Relaxed structures: P42/nmc HfO2(100) on Cmc21 Si2N2O(110)

4 cells of HfO2(100) on 3 of Si2N2O(110), with [001] along [1-10]; the film is strained by +2.0% and +1.3% in the plane and −1.3% along its normal. The learned potential PET-MAD placed the film on the substrate, for up to three pairs of terminations. DFT then relaxed up to 6 Å on each side of the interface, with the rest of the substrate held and the rest of the film rigid, and the same atoms of each slab alone.

The interface (44 Hf, 48 N, 112 O and 48 Si atoms), relaxed in r2SCAN+rVV10:
252
Lattice="0 5.2174 0 -14.5465 0 0 0 0 50.4" pbc="T T F"
N -13.819 2.259 6.894
N -8.97 2.259 6.894
N -4.121 2.259 6.894
Si -12.316 2.621 7.311
Si -7.467 2.621 7.311
Si -2.618 2.621 7.311
O -11.732 4.103 7.421
O -6.883 4.103 7.421
O -2.034 4.103 7.421
N -11.366 1.462 8.053
N -6.517 1.462 8.053
N -1.668 1.462 8.053
Si -14.519 1.683 8.294
Si -9.67 1.683 8.294
Si -4.821 1.683 8.294
Si -12.12 0.007 8.573
Si -7.272 0.007 8.573
Si -2.423 0.007 8.573
N -13.802 0.19 8.862
N -8.953 0.19 8.862
N -4.104 0.19 8.862
O -14.326 2.77 9.529
O -9.477 2.77 9.529
O -4.628 2.77 9.529
Si -9.701 4.314 9.979
Si -4.852 4.314 9.979
Si -0.003 4.314 9.979
N -11.379 4.71 10.038
N -6.53 4.71 10.038
N -1.681 4.71 10.038
N -13.799 4.506 11.518
N -8.95 4.506 11.518
N -4.102 4.506 11.518
Si -12.126 4.879 11.581
Si -7.277 4.879 11.581
Si -2.429 4.879 11.581
O -11.867 1.174 12.112
O -7.019 1.174 12.112
O -2.17 1.174 12.112
N -11.373 3.775 12.672
N -6.524 3.775 12.672
N -1.675 3.775 12.672
Si -9.699 4.005 12.989
Si -4.85 4.005 12.989
Si -0.001 4.005 12.989
Si -12.123 2.328 13.226
Si -7.274 2.328 13.226
Si -2.425 2.328 13.226
N -13.797 2.558 13.542
N -8.948 2.558 13.542
N -4.1 2.558 13.542
O -14.292 5.16 14.103
O -9.443 5.16 14.103
O -4.594 5.16 14.103
Si -9.699 1.455 14.638
Si -4.85 1.455 14.638
Si -0.001 1.455 14.638
N -11.373 1.84 14.703
N -6.524 1.84 14.703
N -1.675 1.84 14.703
N -13.797 1.605 16.18
N -8.948 1.605 16.18
N -4.1 1.605 16.18
Si -12.123 1.991 16.245
Si -7.274 1.991 16.245
Si -2.425 1.991 16.245
O -11.867 3.503 16.78
O -7.019 3.503 16.78
O -2.17 3.503 16.78
N -11.373 0.887 17.341
N -6.524 0.887 17.341
N -1.675 0.887 17.341
Si -9.699 1.118 17.657
Si -4.85 1.118 17.657
Si -0.001 1.118 17.657
Si -12.123 4.658 17.895
Si -7.274 4.658 17.895
Si -2.425 4.658 17.895
N -13.797 4.888 18.211
N -8.948 4.888 18.211
N -4.1 4.888 18.211
O -14.292 2.272 18.771
O -9.443 2.272 18.771
O -4.594 2.272 18.771
Si -9.699 3.78 19.294
Si -4.841 3.776 19.315
Si -0.007 3.791 19.309
N -11.371 4.156 19.357
N -6.513 4.179 19.369
N -1.676 4.225 19.404
N -13.785 3.94 20.843
N -8.933 3.908 20.826
N -4.092 3.85 20.866
Si -12.11 4.32 20.897
Si -7.268 4.319 20.904
Si -2.434 4.31 20.969
O -11.737 0.591 21.428
O -7.077 0.623 21.443
O -2.324 0.556 21.681
N -1.663 3.147 21.973
N -11.358 3.229 21.992
N -6.519 3.204 21.99
Si -14.531 3.322 22.276
Si -9.697 3.473 22.298
Si -4.859 3.445 22.359
Si -12.035 1.744 22.535
Si -7.311 1.779 22.565
Si -2.377 1.782 22.776
N -13.713 1.879 22.753
N -8.949 2.08 22.969
N -4.063 2.139 23.247
O -4.682 4.721 23.327
O -14.304 4.443 23.447
O -9.405 4.657 23.365
Si -14.435 0.777 23.88
Si -9.712 0.891 23.988
Si -5.089 0.896 24.005
N -11.319 1.399 24.045
N -6.69 1.4 24.08
N -1.386 1.508 24.122
O -13.772 0.898 25.398
O -4.684 0.799 25.565
O -9.192 0.905 25.55
Hf -7.684 2.621 25.723
Hf -11.449 2.572 25.802
O -9.608 3.442 25.829
O -13.212 3.49 25.847
O -5.831 3.554 25.82
O -2.234 3.905 25.757
Hf -0.637 2.54 25.945
Hf -3.946 2.734 26.065
O -2.314 1.574 26.629
O -11.419 1.269 27.272
O -7.384 1.496 27.286
Hf -13.195 5.087 27.296
Hf -5.829 5.19 27.33
O -7.681 4.098 27.409
Hf -9.561 4.885 27.431
O -0.1 1.403 27.624
O -11.4 3.948 27.573
O -0.405 4.005 27.628
Hf -2.16 5.053 27.554
O -4.568 1.665 27.709
O -4.017 4.166 27.668
O -12.91 0.591 29.234
O -9.501 0.751 29.171
O -9.488 3.33 29.16
O -6.15 0.593 29.263
O -2.255 0.919 29.311
Hf -11.349 2.308 29.263
Hf -7.613 2.329 29.276
O -2.203 3.515 29.329
Hf -0.435 2.435 29.353
Hf -3.992 2.491 29.4
O -13.138 3.213 29.448
O -5.871 3.278 29.459
O -11.323 1.32 31.046
O -7.686 1.32 31.046
O -4.05 1.32 31.046
O -0.413 1.32 31.046
O -11.323 3.941 31.046
O -7.686 3.941 31.046
O -4.05 3.941 31.046
O -0.413 3.941 31.046
Hf -13.141 4.952 31.047
Hf -9.505 4.952 31.047
Hf -5.868 4.952 31.047
Hf -2.231 4.952 31.047
O -13.141 0.785 32.805
O -9.504 0.785 32.805
O -5.868 0.785 32.805
O -2.231 0.785 32.805
Hf -11.323 2.371 32.805
Hf -7.686 2.371 32.805
Hf -4.05 2.371 32.805
Hf -0.413 2.371 32.805
O -13.141 3.381 32.805
O -9.505 3.381 32.805
O -5.868 3.381 32.805
O -2.231 3.381 32.805
O -11.323 1.32 34.564
O -7.686 1.32 34.564
O -4.05 1.32 34.564
O -0.413 1.32 34.564
O -11.323 3.941 34.564
O -7.686 3.941 34.564
O -4.05 3.941 34.564
O -0.413 3.941 34.564
Hf -13.141 4.952 34.564
Hf -9.505 4.952 34.564
Hf -5.868 4.952 34.564
Hf -2.231 4.952 34.564
O -13.141 0.785 36.323
O -9.504 0.785 36.323
O -5.868 0.785 36.323
O -2.231 0.785 36.323
Hf -11.323 2.371 36.323
Hf -7.686 2.371 36.323
Hf -4.05 2.371 36.323
Hf -0.413 2.371 36.323
O -13.141 3.381 36.323
O -9.505 3.381 36.323
O -5.868 3.381 36.323
O -2.231 3.381 36.323
O -11.323 1.32 38.082
O -7.686 1.32 38.082
O -4.05 1.32 38.082
O -0.413 1.32 38.082
O -11.323 3.941 38.082
O -7.686 3.941 38.082
O -4.05 3.941 38.082
O -0.413 3.941 38.082
Hf -13.141 4.952 38.082
Hf -9.505 4.952 38.082
Hf -5.868 4.952 38.082
Hf -2.231 4.952 38.082
Hf -11.322 2.427 39.73
Hf -7.686 2.427 39.73
Hf -4.049 2.427 39.73
Hf -0.413 2.427 39.73
O -13.141 3.333 39.719
O -9.505 3.333 39.719
O -5.868 3.333 39.719
O -2.231 3.333 39.719
O -13.14 0.748 39.896
O -9.504 0.748 39.896
O -5.867 0.748 39.896
O -2.231 0.748 39.896
O -11.322 1.587 41.637
O -7.686 1.587 41.637
O -4.049 1.587 41.637
O -0.412 1.587 41.637
O -11.321 4.256 41.675
O -7.684 4.256 41.675
O -4.047 4.256 41.675
O -0.411 4.256 41.675
Hf -13.139 0.212 41.933
Hf -9.503 0.212 41.933
Hf -5.866 0.212 41.933
Hf -2.23 0.212 41.933
Hf -11.321 2.881 43.162
Hf -7.684 2.881 43.162
Hf -4.048 2.881 43.162
Hf -0.411 2.881 43.162
O -13.141 1.571 43.438
O -9.505 1.571 43.438
O -5.868 1.571 43.438
O -2.231 1.571 43.438
O -13.14 4.001 43.49
O -9.503 4.001 43.49
O -5.866 4.001 43.49
O -2.23 4.001 43.49

The strained slab of P42/nmc HfO2(100) alone (44 Hf and 88 O atoms), relaxed in r2SCAN+rVV10:
132
Lattice="0 5.2174 0 -14.5465 0 0 0 0 32" pbc="T T F"
O -13.126 1.558 7.139
O -9.492 1.558 7.139
O -5.853 1.558 7.139
O -2.219 1.558 7.139
O -13.13 3.99 7.092
O -9.491 3.989 7.092
O -5.856 3.99 7.092
O -2.218 3.99 7.092
Hf -11.31 2.867 7.417
Hf -7.674 2.869 7.417
Hf -4.037 2.867 7.417
Hf -0.401 2.869 7.417
Hf -13.129 0.197 8.642
Hf -9.492 0.197 8.642
Hf -5.855 0.197 8.642
Hf -2.219 0.197 8.642
O -11.309 1.567 8.932
O -7.672 1.567 8.93
O -4.036 1.567 8.931
O -0.399 1.567 8.93
O -11.311 4.239 8.901
O -7.674 4.239 8.902
O -4.038 4.239 8.901
O -0.401 4.239 8.903
O -13.125 0.742 10.675
O -9.487 0.742 10.675
O -5.851 0.741 10.675
O -2.214 0.741 10.675
Hf -11.318 2.411 10.835
Hf -7.682 2.411 10.835
Hf -4.045 2.411 10.835
Hf -0.408 2.411 10.835
O -13.133 3.324 10.844
O -9.497 3.324 10.844
O -5.86 3.323 10.844
O -2.224 3.324 10.844
O -11.312 1.301 12.484
O -7.676 1.301 12.484
O -4.039 1.301 12.484
O -0.403 1.301 12.484
O -11.312 3.923 12.484
O -7.676 3.923 12.484
O -4.039 3.923 12.484
O -0.403 3.923 12.484
Hf -13.131 4.933 12.484
Hf -9.494 4.933 12.484
Hf -5.857 4.933 12.484
Hf -2.221 4.933 12.484
O -13.131 0.766 14.243
O -9.494 0.766 14.243
O -5.857 0.766 14.243
O -2.221 0.766 14.243
Hf -11.312 2.352 14.243
Hf -7.676 2.352 14.243
Hf -4.039 2.352 14.243
Hf -0.403 2.352 14.243
O -13.131 3.362 14.243
O -9.494 3.362 14.243
O -5.857 3.362 14.243
O -2.221 3.362 14.243
O -11.312 1.301 16.002
O -7.676 1.301 16.002
O -4.039 1.301 16.002
O -0.403 1.301 16.002
O -11.312 3.923 16.002
O -7.676 3.923 16.002
O -4.039 3.923 16.002
O -0.403 3.923 16.002
Hf -13.131 4.933 16.002
Hf -9.494 4.933 16.002
Hf -5.857 4.933 16.002
Hf -2.221 4.933 16.002
O -13.131 0.766 17.761
O -9.494 0.766 17.761
O -5.857 0.766 17.761
O -2.221 0.766 17.761
Hf -11.312 2.352 17.761
Hf -7.676 2.352 17.761
Hf -4.039 2.352 17.761
Hf -0.403 2.352 17.761
O -13.131 3.362 17.761
O -9.494 3.362 17.761
O -5.857 3.362 17.761
O -2.221 3.362 17.761
O -11.312 1.301 19.519
O -7.676 1.301 19.519
O -4.039 1.301 19.519
O -0.403 1.301 19.519
O -11.312 3.923 19.52
O -7.676 3.923 19.52
O -4.039 3.923 19.52
O -0.403 3.923 19.52
Hf -13.131 4.933 19.52
Hf -9.494 4.933 19.52
Hf -5.857 4.933 19.52
Hf -2.221 4.933 19.52
Hf -11.312 2.408 21.168
Hf -7.676 2.408 21.168
Hf -4.039 2.408 21.168
Hf -0.402 2.408 21.168
O -13.131 3.314 21.157
O -9.494 3.314 21.157
O -5.857 3.314 21.157
O -2.221 3.314 21.157
O -13.13 0.729 21.334
O -9.493 0.729 21.334
O -5.857 0.729 21.334
O -2.22 0.729 21.334
O -11.312 1.569 23.074
O -7.675 1.569 23.074
O -4.039 1.569 23.074
O -0.402 1.569 23.074
O -11.31 4.237 23.113
O -7.673 4.237 23.113
O -4.037 4.237 23.113
O -0.4 4.237 23.113
Hf -13.129 0.193 23.371
Hf -9.492 0.193 23.371
Hf -5.856 0.193 23.371
Hf -2.219 0.193 23.371
Hf -11.311 2.862 24.599
Hf -7.674 2.862 24.599
Hf -4.037 2.862 24.599
Hf -0.401 2.862 24.599
O -13.131 1.552 24.875
O -9.494 1.552 24.875
O -5.858 1.552 24.875
O -2.221 1.552 24.875
O -13.129 3.982 24.927
O -9.493 3.982 24.927
O -5.856 3.982 24.927
O -2.219 3.982 24.927
